Relaxed structures: P63/mmc Tb(0001) on P63/m Si3N4(0001)

4 cells of Tb(0001) on 1 of Si3N4(0001), with [1-210] along [11-20]; the film is strained by +4.5% and +4.5% in the plane and −2.8% along its normal. The learned potential PET-MAD placed the film on the substrate, for up to three pairs of terminations. DFT then relaxed up to 6 Å on each side of the interface, with the rest of the substrate held and the rest of the film rigid, and the same atoms of each slab alone.

The interface (N52Si39Tb20), relaxed in r2SCAN+rVV10:
111
Lattice="7.5971 0 0 -3.7985 6.5793 0 0 0 44.8" pbc="T T F"
N -0.004 4.39 7.094
N 5.223 0.261 7.287
N 1.411 1.934 7.293
N 4.756 4.396 7.29
Si 0.042 2.711 7.56
Si -1.481 5.187 7.562
Si 1.431 5.266 7.557
Si 5.189 1.179 8.692
Si 2.226 1.498 8.693
N 3.799 2.194 8.75
Si 3.978 3.906 8.694
N -1.04 2.274 8.79
N 2.345 4.546 8.791
N -1.315 6.343 8.792
N 5.251 0.237 10.212
N 1.377 1.915 10.213
N -0.002 4.386 10.21
N 4.764 4.431 10.214
Si -0.185 2.654 10.264
Si 1.59 5.095 10.266
Si -1.41 5.412 10.266
Si 5.178 1.157 11.675
Si 2.211 1.518 11.675
N -1.023 2.185 11.689
N 3.799 2.193 11.68
Si 4.006 3.905 11.676
N 2.416 4.599 11.689
N -1.394 6.373 11.69
N 5.205 0.201 13.131
N 1.37 1.972 13.131
Si -0.215 2.672 13.131
N 0 4.386 13.131
N 4.821 4.407 13.131
Si 1.592 5.057 13.131
Si -1.377 5.43 13.131
Si 5.176 1.149 14.583
Si 2.206 1.522 14.583
N -1.022 2.172 14.583
N 3.799 2.193 14.583
Si 4.014 3.907 14.583
N 2.428 4.608 14.583
N -1.406 6.378 14.583
N 5.205 0.201 16.034
N 1.37 1.972 16.034
Si -0.215 2.672 16.034
N 0 4.386 16.034
N 4.821 4.407 16.034
Si 1.592 5.057 16.034
Si -1.377 5.43 16.034
Si 5.176 1.149 17.485
Si 2.206 1.522 17.485
N -1.022 2.172 17.485
N 3.799 2.193 17.485
Si 4.014 3.907 17.485
N 2.428 4.608 17.485
N -1.406 6.378 17.485
N 5.205 0.201 18.937
N 1.37 1.972 18.937
Si -0.215 2.672 18.937
N 0 4.386 18.937
N 4.821 4.407 18.937
Si 1.592 5.057 18.937
Si -1.377 5.43 18.937
Si 5.18 1.152 20.4
Si 2.206 1.517 20.4
N -1.014 2.17 20.38
N 3.799 2.194 20.42
Si 4.01 3.911 20.4
N 2.426 4.617 20.38
N -1.413 6.372 20.38
Si -0.197 2.67 21.821
Si 1.585 5.073 21.821
Si -1.387 5.415 21.82
N 5.201 0.217 21.861
N 1.387 1.966 21.861
N 0.001 4.386 21.857
N 4.808 4.395 21.861
N -1.06 2.212 23.232
N 2.413 4.555 23.232
N -1.354 6.391 23.231
Si 5.18 1.141 23.356
Si 2.197 1.522 23.356
Si 4.019 3.915 23.356
N 3.799 2.193 23.483
Si -0.276 2.618 24.718
Si 1.67 5.032 24.718
Si -1.394 5.509 24.718
N 5.35 0.177 24.779
N 1.277 1.858 24.779
N 4.769 4.544 24.779
N 0 4.387 24.926
Tb 0 0 26.026
Tb 3.996 0.002 26.763
Tb 1.803 3.117 26.763
Tb 5.596 3.459 26.763
Tb -0.078 2.151 29.471
Tb 3.798 2.195 29.505
Tb 1.979 5.441 29.471
Tb -1.901 5.577 29.47
Tb 3.794 0.005 32.195
Tb 7.593 0.005 32.195
Tb 1.895 3.294 32.195
Tb 5.693 3.294 32.195
Tb 0 2.196 34.975
Tb 3.799 2.196 34.975
Tb -1.899 5.486 34.975
Tb 1.9 5.486 34.975
Tb -1.895 3.288 37.633
Tb 1.903 3.288 37.633
Tb -3.795 6.578 37.633
Tb 0.004 6.578 37.633

The strained slab of P63/mmc Tb(0001) alone (Tb20), relaxed in r2SCAN+rVV10:
20
Lattice="7.5971 0 0 -3.7985 6.5793 0 0 0 24" pbc="T T F"
Tb 1.899 3.287 6.563
Tb 5.698 3.287 6.563
Tb 0 6.577 6.563
Tb 3.799 6.577 6.563
Tb -0.001 2.2 9.22
Tb 3.798 2.2 9.22
Tb -1.9 5.49 9.22
Tb 1.898 5.49 9.22
Tb 0.003 0.009 12
Tb 3.801 0.009 12
Tb -1.897 3.299 12
Tb 1.902 3.299 12
Tb 0.007 2.201 14.779
Tb 3.806 2.201 14.779
Tb -1.892 5.49 14.779
Tb 1.907 5.49 14.779
Tb 0.011 0.003 17.437
Tb 3.809 0.003 17.437
Tb -1.888 3.293 17.437
Tb 1.91 3.293 17.437
